Relaxed point defects in Ac3Si6N11 (Pmmn)

Each is one defect in a periodic cell, named by the atoms that it adds and removes. Nearby atoms may have rearranged, and its site needn't be the most stable one. Unless it was free, the lattice is the bulk crystal's, which may come from another functional.

B in place of one Si atom (Ac24BN88Si47, charge -1), relaxed in r2SCAN:
160
Lattice="0 0 9.6815 14.7194 0 0 0 14.7214 0" pbc="T T T"
Ac 0.007 0.015 0.045
N 11.045 3.68 0.028
Ac 0.007 7.345 0.046
Ac 7.357 7.361 0.01
Ac 7.357 14.719 0.01
Si 11.045 1.995 0.153
Si 11.045 5.365 0.153
Ac 11.039 8.39 0.214
Ac 11.039 13.691 0.215
N 6.055 2.285 0.347
N 6.054 5.075 0.347
N 1.33 2.287 0.373
N 1.33 5.073 0.374
Si 9.353 11.041 0.373
N 11.038 11.041 0.383
Si 12.724 11.04 0.372
N 2.3 8.616 0.57
N 5.059 8.619 0.568
Ac 1.062 11.041 0.568
Ac 6.295 11.041 0.569
N 2.3 13.465 0.57
N 5.059 13.463 0.568
N 11.044 1.334 1.776
N 11.044 6.026 1.776
Si 6.383 2.138 2.042
Si 6.383 5.222 2.042
N 8.681 11.041 2
N 13.392 11.041 1.999
N 13.99 1.897 2.15
Si 0.998 2.161 2.082
Si 0.999 5.199 2.082
N 13.991 5.463 2.15
N 8.101 1.897 2.154
N 8.101 5.464 2.153
N 9.204 8.099 2.239
N 12.891 8.093 2.228
N 9.203 13.983 2.239
N 12.891 13.988 2.229
Si 2.124 8.313 2.273
Si 5.232 8.301 2.27
Si 2.124 13.768 2.273
Si 5.232 13.78 2.27
N 1.832 0.723 2.609
N 5.516 0.74 2.592
Si 9.481 0.95 2.573
Si 12.611 0.956 2.573
Si 9.482 6.41 2.573
Si 12.611 6.404 2.573
N 1.833 6.637 2.609
N 5.515 6.62 2.593
N 0.752 9.27 2.694
N 6.609 9.251 2.699
N 0.752 12.811 2.695
N 6.609 12.829 2.7
Si 8.325 9.49 2.807
Si 13.754 9.491 2.805
Si 8.325 12.591 2.807
Si 13.755 12.59 2.805
N 1.376 3.679 2.924
N 6.01 3.68 2.852
N 3.68 8.706 3.052
N 3.68 13.375 3.052
N 12.424 1.241 4.272
N 9.663 1.257 4.27
Ac 8.392 3.681 4.307
Ac 13.773 3.68 4.321
N 9.663 6.103 4.27
N 12.424 6.119 4.272
B 1.973 3.681 4.47
N 3.572 3.681 4.466
Si 5.263 3.68 4.473
N 8.666 9.642 4.496
N 13.406 9.64 4.493
N 8.667 12.439 4.496
N 13.406 12.441 4.493
Ac 3.573 1.12 4.624
Ac 3.573 6.24 4.625
Si 3.686 9.343 4.68
Si 3.686 12.739 4.681
Ac 0.009 0.027 4.826
Ac 7.32 0.022 4.797
Ac 0.008 7.333 4.826
Ac 7.32 7.338 4.797
N 3.694 11.041 4.809
N 11.04 3.68 4.873
Si 11.051 1.999 4.993
Si 11.051 5.361 4.992
N 1.332 2.383 5.143
N 1.333 4.976 5.143
Ac 11.032 8.386 5.073
Ac 11.032 13.696 5.073
N 6.001 2.289 5.191
N 6.001 5.071 5.191
Si 9.351 11.041 5.212
N 11.039 11.041 5.226
Si 12.727 11.041 5.213
N 2.289 8.636 5.407
N 5.065 8.61 5.416
Ac 1.072 11.041 5.415
Ac 6.292 11.041 5.431
N 2.289 13.446 5.407
N 5.065 13.472 5.416
N 11.045 1.334 6.619
N 11.045 6.027 6.619
Si 0.996 2.168 6.822
Si 0.997 5.192 6.822
N 8.682 11.041 6.842
N 13.407 11.041 6.841
N 8.115 1.919 6.946
Si 6.386 2.133 6.87
Si 6.386 5.227 6.87
N 8.114 5.442 6.947
N 13.986 5.458 6.949
N 13.985 1.902 6.95
N 9.189 8.095 7.087
N 12.879 8.1 7.083
Si 2.119 8.296 7.101
Si 5.245 8.3 7.112
Si 2.119 13.786 7.101
Si 5.245 13.781 7.112
N 9.188 13.987 7.087
N 12.879 13.981 7.083
N 1.865 0.76 7.384
Si 12.616 0.949 7.401
Si 9.475 0.951 7.398
Si 9.475 6.409 7.398
Si 12.616 6.411 7.401
N 1.866 6.6 7.382
N 5.549 0.733 7.468
N 5.548 6.627 7.467
N 0.757 9.249 7.562
N 6.599 9.275 7.564
Si 8.319 9.491 7.649
Si 8.318 12.591 7.649
N 0.758 12.832 7.561
N 6.598 12.806 7.564
N 1.327 3.68 7.698
N 6.044 3.68 7.687
Si 13.762 9.485 7.65
Si 13.762 12.597 7.65
N 3.679 8.684 7.895
N 3.679 13.397 7.895
N 9.658 1.266 9.101
N 12.433 1.266 9.103
Ac 8.427 3.681 9.092
Ac 13.675 3.681 9.098
N 9.658 6.094 9.101
N 12.433 6.094 9.102
Si 2.002 3.68 9.323
N 3.688 3.68 9.295
Si 5.371 3.68 9.311
N 8.673 9.644 9.338
N 13.406 9.642 9.338
N 8.674 12.438 9.337
N 13.406 12.438 9.338
Ac 3.682 1.037 9.448
Ac 3.682 6.323 9.447
Si 3.678 9.35 9.514
Si 3.678 12.731 9.514
N 3.678 11.041 9.634

B in place of one Si atom (Ac24BN88Si47, charge +1), loosely relaxed in r2SCAN:
160
Lattice="0 0 9.6815 14.7194 0 0 0 14.7214 0" pbc="T T T"
Ac 14.696 0.002 0.046
N 11.031 3.68 0.04
Ac 7.372 7.385 0.043
Ac 14.694 7.362 0.045
Ac 7.376 14.696 0.042
Si 11.026 1.992 0.153
Si 11.025 5.367 0.152
Ac 11.052 8.396 0.208
Ac 11.046 13.685 0.206
N 6.085 2.284 0.332
N 6.086 5.075 0.333
N 1.389 2.246 0.398
N 1.389 5.115 0.398
Si 9.363 11.04 0.368
N 11.053 11.041 0.379
Si 12.737 11.04 0.378
Ac 6.285 11.039 0.525
N 2.277 8.566 0.602
N 5.034 8.621 0.559
N 2.277 13.513 0.602
N 5.035 13.46 0.558
Ac 1.072 11.039 0.669
N 11.048 1.331 1.774
N 11.049 6.028 1.774
Si 6.39 2.134 2.031
Si 6.389 5.226 2.032
N 8.677 11.04 1.989
N 13.389 11.041 2.016
N 13.962 1.963 2.068
Si 0.996 2.138 2.08
Si 0.996 5.221 2.08
N 13.963 5.396 2.067
N 8.091 1.845 2.18
N 8.089 5.518 2.181
N 9.252 8.119 2.246
N 12.96 8.071 2.207
N 9.249 13.963 2.244
N 12.959 14.009 2.209
Si 2.106 8.296 2.324
Si 5.224 8.285 2.252
Si 2.106 13.785 2.323
Si 5.224 13.795 2.252
N 5.464 0.765 2.574
Si 9.498 0.934 2.575
Si 12.622 0.959 2.553
Si 9.499 6.426 2.575
Si 12.623 6.4 2.552
N 5.46 6.593 2.574
N 6.631 9.199 2.652
N 6.63 12.879 2.653
N 1.749 0.728 2.757
N 6.042 3.68 2.832
N 1.749 6.631 2.757
N 0.772 9.313 2.751
Si 8.333 9.493 2.797
Si 13.762 9.489 2.812
Si 8.333 12.588 2.796
Si 13.762 12.592 2.813
N 0.772 12.769 2.75
N 1.413 3.68 2.868
N 3.684 8.683 3.055
N 3.684 13.398 3.055
B 2.141 3.681 4.244
Ac 13.655 3.677 4.157
N 12.451 1.242 4.259
N 9.686 1.256 4.266
Ac 8.412 3.679 4.309
N 9.686 6.103 4.266
N 12.452 6.116 4.258
N 3.608 3.68 4.371
Si 5.301 3.68 4.43
N 8.649 9.647 4.493
N 13.395 9.631 4.502
N 8.649 12.434 4.492
N 13.395 12.449 4.502
Ac 3.634 1.081 4.671
Ac 3.638 6.279 4.672
Si 3.712 9.349 4.666
Si 3.712 12.732 4.666
Ac 7.339 0.029 4.774
Ac 7.334 7.329 4.774
N 3.723 11.04 4.781
N 11.057 3.68 4.858
Si 11.065 1.995 4.992
Si 11.065 5.365 4.992
Ac 14.666 7.42 4.952
Ac 14.668 14.666 4.952
Ac 10.995 8.391 5.074
Ac 10.989 13.69 5.076
N 5.977 2.285 5.179
N 5.978 5.074 5.179
Si 9.343 11.041 5.208
N 11.033 11.04 5.232
Si 12.719 11.04 5.227
N 1.228 2.897 5.278
N 1.228 4.462 5.278
N 5.076 8.595 5.415
N 2.309 8.662 5.381
Ac 1.087 11.038 5.353
N 2.309 13.417 5.381
N 5.076 13.486 5.415
Ac 6.299 11.04 5.454
N 11.046 1.343 6.618
N 11.046 6.016 6.617
N 8.678 11.04 6.838
N 13.428 11.04 6.843
N 8.124 1.942 6.905
Si 6.392 2.135 6.855
Si 0.968 2.218 6.922
Si 0.969 5.141 6.921
Si 6.392 5.224 6.855
N 8.124 5.417 6.904
N 14.018 1.836 6.986
N 14.018 5.524 6.985
N 1.958 0.835 7.128
N 1.958 6.524 7.128
N 9.154 8.081 7.066
N 12.816 8.115 7.101
Si 2.141 8.276 7.05
Si 5.256 8.303 7.119
Si 2.14 13.804 7.05
Si 5.255 13.778 7.119
N 9.154 13.999 7.067
N 12.817 13.965 7.101
Si 12.593 0.946 7.418
Si 9.463 0.958 7.383
Si 9.464 6.402 7.383
Si 12.593 6.413 7.417
N 5.567 0.729 7.456
N 5.568 6.63 7.456
N 0.715 9.119 7.491
N 0.715 12.961 7.491
N 6.585 9.299 7.587
Si 8.315 9.489 7.645
Si 8.315 12.591 7.644
N 6.585 12.781 7.585
N 6.041 3.68 7.669
Si 13.75 9.48 7.651
Si 13.75 12.601 7.651
N 1.289 3.68 7.824
N 3.659 8.66 7.899
N 3.659 13.421 7.898
Ac 8.434 3.679 9.035
N 9.646 1.259 9.09
N 12.421 1.275 9.107
N 9.645 6.101 9.091
N 12.42 6.082 9.106
N 3.714 3.68 9.304
Si 5.398 3.68 9.304
Ac 13.67 3.677 9.26
N 8.696 9.639 9.328
N 13.444 9.65 9.345
N 8.694 12.44 9.327
N 13.444 12.431 9.346
Ac 3.738 1.044 9.425
Si 2.037 3.68 9.403
Ac 3.742 6.317 9.424
Si 3.641 9.339 9.523
Si 3.642 12.741 9.523
N 3.626 11.04 9.633

B in place of one Si atom (Ac24BN88Si47, charge +3), loosely relaxed in r2SCAN:
160
Lattice="0 0 9.6815 14.7194 0 0 0 14.7214 0" pbc="T T T"
N 11.069 3.681 0.042
Ac 14.702 7.338 0.024
Ac 10.95 13.683 0.112
Ac 14.706 14.699 0.058
Si 11.059 1.999 0.171
Si 11.056 5.369 0.158
Ac 11.005 8.383 0.238
N 6.017 2.25 0.343
N 6.028 5.059 0.342
Ac 1.074 10.894 0.29
Si 12.685 11.044 0.308
N 1.32 2.261 0.397
N 1.295 5.052 0.359
Si 9.331 11.021 0.378
N 11.017 11.055 0.38
N 2.33 8.591 0.545
N 5.097 8.585 0.575
Ac 6.314 11 0.643
N 5.093 13.453 0.565
N 2.35 13.272 0.779
N 11.034 1.329 1.788
N 11.041 6.038 1.775
Si 6.398 2.112 2.031
Si 0.835 2.327 2.032
Si 6.398 5.216 2.024
Si 0.941 5.271 2.044
N 8.697 11.019 2.014
N 13.359 11.054 1.972
N 8.121 1.894 2.098
N 13.946 1.854 2.142
N 8.127 5.418 2.079
N 13.953 5.474 2.14
B 2.612 13.555 2.145
N 9.184 8.084 2.239
Si 2.131 8.333 2.247
N 9.215 13.962 2.214
N 12.862 13.987 2.179
N 12.896 8.106 2.261
Si 5.259 8.286 2.282
Si 5.318 13.759 2.27
N 1.469 14.516 2.538
N 5.555 0.713 2.63
Si 9.467 0.922 2.563
N 1.926 0.985 2.622
Si 12.552 0.971 2.587
Si 9.465 6.403 2.553
Si 12.585 6.414 2.573
N 5.541 6.607 2.612
N 1.796 6.664 2.601
N 0.771 9.343 2.622
N 6.599 9.274 2.747
N 6.636 12.782 2.742
N 6.046 3.665 2.827
Si 8.327 9.474 2.817
Si 13.785 9.488 2.803
Si 13.193 12.507 2.814
Si 8.358 12.575 2.811
N 1.284 3.751 2.875
N 3.681 8.684 3.049
N 3.741 13.354 3.022
Ac 8.425 3.681 4.199
N 9.637 1.231 4.275
N 12.396 1.219 4.281
N 9.637 6.087 4.255
N 12.399 6.099 4.269
N 3.694 3.655 4.441
Ac 13.643 3.72 4.397
Si 2.015 3.672 4.48
Si 5.384 3.676 4.451
N 8.691 9.631 4.501
N 13.464 9.664 4.492
N 8.703 12.437 4.506
N 13.396 12.44 4.465
Ac 3.706 6.317 4.601
Ac 3.766 1.042 4.748
Si 3.665 9.337 4.669
Si 3.642 12.715 4.67
Ac 0.009 7.314 4.799
N 3.639 11.029 4.78
N 11.034 3.668 4.875
Ac 7.368 7.361 4.877
Ac 7.345 14.688 4.861
Ac 14.612 0.012 4.966
Si 11.014 1.984 5.002
Si 11.013 5.361 4.995
Ac 11.033 8.375 5.048
N 1.347 2.244 5.17
N 6.076 2.285 5.179
N 1.347 5.061 5.215
N 6.068 5.063 5.176
Si 9.361 11.024 5.216
N 11.058 11.039 5.212
Si 12.73 11.007 5.233
Ac 10.957 13.691 5.183
N 2.274 8.609 5.427
N 5.042 8.609 5.399
Ac 6.293 11.025 5.373
N 2.233 13.431 5.391
N 5.004 13.442 5.418
Ac 1.098 10.96 5.535
N 11.03 1.334 6.634
N 11.039 6.023 6.613
N 8.693 11.034 6.843
N 13.408 11.042 6.839
N 13.943 1.935 6.892
Si 0.964 2.124 6.87
Si 6.371 2.128 6.877
Si 0.956 5.218 6.884
Si 6.395 5.21 6.871
N 13.937 5.385 6.907
N 8.05 1.782 7.042
N 8.102 5.473 7.013
N 12.961 8.065 7.04
N 12.947 14.01 7.049
N 9.237 8.103 7.084
Si 2.118 8.287 7.134
Si 5.24 8.283 7.09
Si 2.095 13.746 7.116
Si 5.213 13.774 7.103
N 9.297 13.944 7.175
N 5.393 0.766 7.383
Si 9.481 0.943 7.44
Si 12.603 0.971 7.411
Si 9.49 6.412 7.414
Si 12.607 6.395 7.381
N 5.495 6.595 7.418
N 1.767 0.698 7.456
N 1.754 6.633 7.481
N 6.625 9.224 7.497
N 6.647 12.914 7.471
N 0.791 9.325 7.627
Si 8.333 9.481 7.641
Si 13.753 9.468 7.639
N 0.772 12.757 7.63
N 1.312 3.655 7.698
N 6.035 3.667 7.681
Si 8.326 12.568 7.653
Si 13.754 12.592 7.654
N 3.69 8.656 7.891
N 3.647 13.377 7.933
N 9.682 1.278 9.121
N 12.45 1.253 9.111
Ac 8.425 3.692 9.146
Ac 13.631 3.703 9.05
N 9.682 6.101 9.108
N 12.441 6.099 9.088
N 3.673 3.642 9.288
Si 1.997 3.669 9.323
Si 5.361 3.663 9.306
N 8.657 9.625 9.34
N 13.38 9.645 9.315
N 8.615 12.403 9.349
N 13.362 12.456 9.319
Ac 3.711 1.019 9.437
Ac 3.684 6.302 9.448
Si 3.73 9.304 9.509
Si 3.736 12.665 9.535
Ac 7.368 0.014 9.639
Ac 7.355 7.32 9.628
N 3.72 10.991 9.599

B in place of one Si atom (Ac24BN88Si47, atomic moments summing to 0.7 μB), loosely relaxed in r2SCAN:
160
Lattice="0 0 9.6815 14.7194 0 0 0 14.7214 0" pbc="T T T"
Ac 14.714 0.011 0.041
N 11.041 3.68 0.029
Ac 14.714 7.348 0.041
Ac 7.37 7.374 0.032
Ac 7.366 14.707 0.032
Si 11.036 1.993 0.152
Si 11.036 5.366 0.152
Ac 11.04 8.392 0.216
Ac 11.042 13.688 0.215
N 6.074 2.285 0.343
N 6.074 5.075 0.343
N 1.354 2.273 0.375
N 1.353 5.087 0.374
Si 9.36 11.04 0.371
N 11.047 11.04 0.382
Si 12.732 11.04 0.374
Ac 6.295 11.04 0.541
N 2.287 8.601 0.581
N 5.046 8.616 0.565
Ac 1.069 11.04 0.615
N 2.288 13.479 0.581
N 5.047 13.464 0.565
N 11.048 1.333 1.775
N 11.048 6.027 1.774
Si 6.38 2.138 2.042
Si 6.381 5.221 2.042
N 8.68 11.04 1.996
N 13.394 11.04 2.007
N 13.977 1.932 2.102
Si 0.997 2.156 2.073
Si 0.996 5.204 2.073
N 13.976 5.427 2.102
N 8.086 1.855 2.182
N 8.087 5.504 2.181
N 9.24 8.111 2.249
N 12.93 8.08 2.217
N 9.24 13.97 2.248
N 12.93 14.001 2.217
Si 2.114 8.311 2.292
Si 5.225 8.29 2.262
Si 2.115 13.77 2.292
Si 5.225 13.79 2.261
N 5.474 0.759 2.588
Si 9.493 0.94 2.577
Si 12.62 0.96 2.561
Si 9.494 6.419 2.577
Si 12.62 6.399 2.561
N 5.474 6.601 2.587
N 1.792 0.721 2.656
N 1.792 6.638 2.655
N 6.627 9.211 2.665
N 0.765 9.295 2.727
N 0.765 12.786 2.727
N 6.628 12.87 2.664
N 6.02 3.68 2.85
Si 8.333 9.491 2.802
Si 13.761 9.488 2.809
Si 8.333 12.59 2.802
Si 13.761 12.592 2.809
N 1.391 3.68 2.899
N 3.681 8.7 3.052
N 3.681 13.38 3.052
Ac 13.724 3.68 4.238
N 12.443 1.246 4.264
N 9.68 1.256 4.271
Ac 8.403 3.681 4.314
N 9.68 6.103 4.27
N 12.443 6.113 4.264
B 2.026 3.68 4.401
N 3.579 3.68 4.433
Si 5.268 3.68 4.458
N 8.65 9.645 4.497
N 13.395 9.637 4.496
N 8.65 12.436 4.497
N 13.395 12.444 4.496
Ac 3.597 1.102 4.626
Ac 3.597 6.258 4.626
Si 3.698 9.343 4.676
Si 3.697 12.737 4.675
Ac 7.327 0.029 4.778
Ac 7.329 7.33 4.777
N 3.704 11.04 4.803
N 11.053 3.679 4.869
Ac 14.699 7.379 4.89
Ac 14.7 14.702 4.89
Si 11.063 1.997 4.993
Si 11.062 5.362 4.992
Ac 11.012 8.388 5.068
Ac 11.013 13.692 5.069
N 5.986 2.29 5.187
N 1.306 2.486 5.162
N 1.306 4.876 5.161
N 5.985 5.07 5.187
Si 9.341 11.04 5.211
N 11.03 11.04 5.224
Si 12.717 11.04 5.218
N 2.301 8.637 5.396
N 5.072 8.6 5.416
Ac 1.075 11.04 5.376
N 2.301 13.443 5.396
N 5.071 13.48 5.416
Ac 6.293 11.04 5.457
N 11.048 1.337 6.618
N 11.048 6.022 6.618
N 8.681 11.04 6.843
N 13.409 11.04 6.839
N 8.121 1.933 6.92
Si 6.389 2.134 6.864
Si 0.989 2.182 6.857
Si 0.989 5.176 6.857
Si 6.389 5.226 6.864
N 8.12 5.427 6.92
N 14.004 1.875 6.973
N 14.004 5.484 6.973
N 9.17 8.087 7.073
N 12.866 8.101 7.085
Si 2.132 8.295 7.084
Si 5.253 8.302 7.118
Si 2.132 13.785 7.083
Si 5.253 13.778 7.117
N 9.17 13.994 7.074
N 12.867 13.98 7.086
N 1.896 0.778 7.308
N 1.897 6.58 7.307
Si 12.607 0.95 7.409
Si 9.47 0.955 7.388
Si 9.47 6.405 7.387
Si 12.607 6.41 7.408
N 5.564 0.73 7.466
N 5.563 6.63 7.467
N 0.743 9.209 7.523
N 0.743 12.872 7.522
N 6.594 9.29 7.581
Si 8.32 9.488 7.648
Si 13.758 9.486 7.648
Si 8.32 12.592 7.648
Si 13.758 12.595 7.648
N 6.593 12.79 7.58
N 1.325 3.679 7.73
N 6.04 3.68 7.68
N 3.676 8.678 7.897
N 3.676 13.401 7.896
N 9.651 1.265 9.093
N 12.426 1.266 9.105
Ac 8.433 3.68 9.053
N 9.651 6.095 9.092
N 12.426 6.094 9.105
Ac 13.672 3.681 9.165
Si 2.02 3.68 9.346
N 3.703 3.68 9.301
Si 5.387 3.68 9.312
N 8.685 9.641 9.334
N 13.423 9.645 9.339
N 8.684 12.439 9.335
N 13.425 12.435 9.339
Ac 3.711 1.035 9.442
Ac 3.708 6.322 9.442
Si 3.664 9.346 9.518
Si 3.664 12.734 9.517
N 3.659 11.04 9.634

B in place of one Si atom (Ac24BN88Si47, charge +2, atomic moments summing to 0.7 μB), loosely relaxed in r2SCAN:
160
Lattice="0 0 9.6815 14.7194 0 0 0 14.7214 0" pbc="T T T"
N 11.065 3.683 0.038
Ac 14.706 7.33 0.03
Ac 10.963 13.695 0.101
Ac 0.035 14.66 0.14
Si 11.06 1.998 0.161
Si 11.059 5.371 0.156
Ac 11.018 8.381 0.242
N 6.019 2.252 0.339
N 6.029 5.059 0.338
Ac 1.087 10.907 0.264
Si 12.696 11.049 0.311
N 1.284 2.279 0.391
N 1.31 5.068 0.372
Si 9.337 11.023 0.372
N 11.024 11.056 0.378
N 2.335 8.591 0.546
N 5.099 8.571 0.577
Ac 6.312 11 0.634
N 5.097 13.435 0.559
N 2.356 13.251 0.73
N 11.021 1.338 1.781
N 11.044 6.034 1.777
Si 6.394 2.11 2.026
Si 6.395 5.213 2.023
N 8.7 11.021 2.008
N 13.372 11.059 1.975
N 8.117 1.907 2.098
Si 0.878 2.267 2.062
Si 0.951 5.261 2.056
N 8.123 5.421 2.081
N 13.961 5.479 2.147
B 2.532 13.573 2.117
N 13.948 1.844 2.166
N 9.184 8.08 2.234
Si 2.133 8.328 2.248
N 9.184 13.972 2.202
N 12.821 13.982 2.187
N 12.894 8.108 2.265
Si 5.262 8.284 2.284
Si 5.294 13.742 2.267
N 5.563 0.698 2.609
Si 9.458 0.927 2.558
Si 12.538 0.976 2.586
Si 9.467 6.398 2.553
Si 12.589 6.413 2.577
N 5.543 6.606 2.616
N 1.802 6.662 2.617
N 0.773 9.341 2.613
N 1.364 14.407 2.558
N 1.881 0.961 2.725
N 6.606 9.268 2.743
N 6.04 3.662 2.826
Si 8.333 9.474 2.814
Si 13.788 9.49 2.803
Si 13.206 12.515 2.823
Si 8.348 12.576 2.808
N 6.62 12.767 2.754
N 1.286 3.738 2.887
N 3.683 8.688 3.048
N 3.701 13.363 2.993
Ac 8.422 3.672 4.206
N 9.633 1.23 4.271
N 12.388 1.226 4.281
N 9.637 6.09 4.258
N 12.401 6.095 4.272
N 3.695 3.67 4.444
Ac 13.647 3.705 4.401
Si 2.013 3.682 4.495
Si 5.382 3.671 4.455
N 8.7 9.632 4.496
N 13.473 9.667 4.493
N 8.707 12.441 4.499
N 13.42 12.439 4.471
Ac 3.713 6.317 4.608
Si 3.632 12.73 4.647
Ac 3.719 1.037 4.665
Si 3.664 9.347 4.667
Ac 14.69 0.048 4.839
Ac 0.006 7.315 4.798
N 3.639 11.04 4.769
N 11.028 3.667 4.879
Ac 7.363 7.367 4.878
Ac 7.338 14.691 4.855
Si 11.01 1.981 5.005
Si 11.015 5.358 4.996
Ac 11.049 8.377 5.049
N 1.342 2.282 5.216
N 6.063 2.274 5.177
N 1.352 5.081 5.219
N 6.08 5.058 5.172
Si 9.369 11.031 5.208
N 11.067 11.04 5.209
Si 12.742 11.014 5.235
Ac 10.991 13.7 5.18
N 2.276 8.617 5.43
N 5.043 8.623 5.398
Ac 6.293 11.042 5.359
N 2.235 13.433 5.404
N 4.998 13.459 5.398
Ac 1.103 10.988 5.552
N 11.036 1.333 6.636
N 11.04 6.023 6.615
N 8.694 11.035 6.834
N 13.414 11.047 6.844
N 13.942 1.949 6.908
Si 0.959 2.127 6.894
Si 6.366 2.123 6.875
Si 0.957 5.22 6.892
Si 6.392 5.209 6.868
N 13.942 5.396 6.91
N 8.058 1.808 7.03
N 8.097 5.482 7.018
N 12.959 8.07 7.047
N 12.949 14.004 7.048
N 9.238 8.103 7.082
Si 2.116 8.291 7.135
Si 5.241 8.286 7.086
Si 2.097 13.753 7.123
Si 5.21 13.782 7.09
N 9.28 13.952 7.167
N 5.419 0.759 7.413
Si 9.481 0.949 7.432
Si 12.623 0.961 7.411
Si 9.492 6.413 7.413
Si 12.611 6.395 7.384
N 5.492 6.596 7.406
N 1.771 0.701 7.479
N 1.754 6.639 7.488
N 6.631 9.217 7.499
N 6.637 12.895 7.452
N 0.793 9.326 7.633
Si 8.336 9.483 7.639
Si 13.756 9.474 7.644
Si 8.32 12.569 7.645
N 0.786 12.75 7.644
N 1.311 3.669 7.711
N 6.03 3.668 7.68
Si 13.768 12.606 7.658
N 3.692 8.652 7.888
N 3.658 13.379 7.921
N 12.453 1.246 9.115
N 9.675 1.281 9.116
Ac 8.422 3.685 9.143
Ac 13.641 3.684 9.065
N 9.682 6.104 9.109
N 12.442 6.104 9.091
N 3.668 3.636 9.298
Si 1.986 3.669 9.335
Si 5.355 3.659 9.305
N 8.663 9.623 9.337
N 13.389 9.647 9.322
N 8.616 12.402 9.341
N 13.373 12.457 9.325
Ac 3.683 6.291 9.44
Ac 3.688 1.015 9.476
Si 3.738 9.298 9.506
Si 3.736 12.658 9.518
Ac 7.351 0.01 9.622
Ac 7.354 7.318 9.629
N 3.734 10.98 9.577
